Relaxed point defects in ErNiIn (P-62m)

Each is one defect in a periodic cell, named by the atoms that it adds and removes. Nearby atoms may have rearranged, and its site needn't be the most stable one. Unless it was free, the lattice is the bulk crystal's, which may come from another functional.

One interstitial H atom (Er6HIn6Ni6), relaxed in r2SCAN with the lattice free:
19
Lattice="3.6811 6.3759 0 3.6811 -6.3759 0 0 0 -7.4791" pbc="T T T"
H 3.658 -2.094 -7.433
Ni 7.34 0.031 -7.433
Er 2.987 0.071 -7.433
Er 5.8 2.618 -7.433
Er 2.188 3.781 -7.433
Ni 3.658 -2.094 -5.682
In 4.601 -4.721 -5.556
In 5.462 0.036 -5.556
In 4.593 4.779 -5.556
Ni 3.658 2.157 -5.531
Er 2.19 -3.697 -3.693
Er 5.781 -2.565 -3.693
Er 3.005 -0.02 -3.693
Ni 7.34 0.031 -3.693
Ni 3.658 2.157 -1.856
In 4.601 -4.721 -1.831
In 5.462 0.036 -1.831
In 4.593 4.779 -1.831
Ni 3.658 -2.094 -1.705
